Relaxed surfaces of Ge4MoO11 (P-1)

Miller indices refer to the conventional cell with roughly a = 13.6 Å, b = 4.5 Å, c = 5.2 Å, alpha = 90.2°, beta = 81.7°, gamma = 80.4°. A slab's termination, or an adsorbate's site, needn't be the most stable one. Unless it was free, the lattice is the bulk crystal's, which may come from another functional.

A (100) slab (8 Ge, 2 Mo and 22 O atoms), relaxed in r2SCAN:
32
Lattice="4.5213 0 0 -0.0134 5.2386 0 0 0 27.9323" pbc="T T F"
O 3.064 5.013 7.436
O 1.169 1.416 8.436
O 0.778 3.902 8.431
Mo 2.095 5.148 8.793
Ge 0.014 2.566 9.35
O 3.071 3.589 9.845
O 3.591 1.026 9.863
O 0.833 2.425 10.932
O 1.33 5.029 10.856
Ge 4.485 0.875 11.571
Ge 2.222 3.578 11.581
O 3.074 2.024 12.285
O 3.621 4.627 12.283
O 0.804 0.855 13.254
O 1.386 3.487 13.267
Ge 2.232 1.96 13.966
Ge 4.486 4.58 13.966
O 3.077 0.433 14.666
O 3.66 3.066 14.679
O 1.39 1.897 15.648
O 0.829 4.532 15.649
Ge 2.242 0.343 16.352
Ge 4.5 3.046 16.361
O 3.631 1.496 17
O 3.12 4.13 17.076
O 1.393 0.331 18.087
O 0.873 2.894 18.069
Ge 4.45 1.355 18.582
Mo 2.356 4.011 19.139
O 3.686 0.019 19.502
O 3.294 2.505 19.496
O 1.386 4.146 20.496
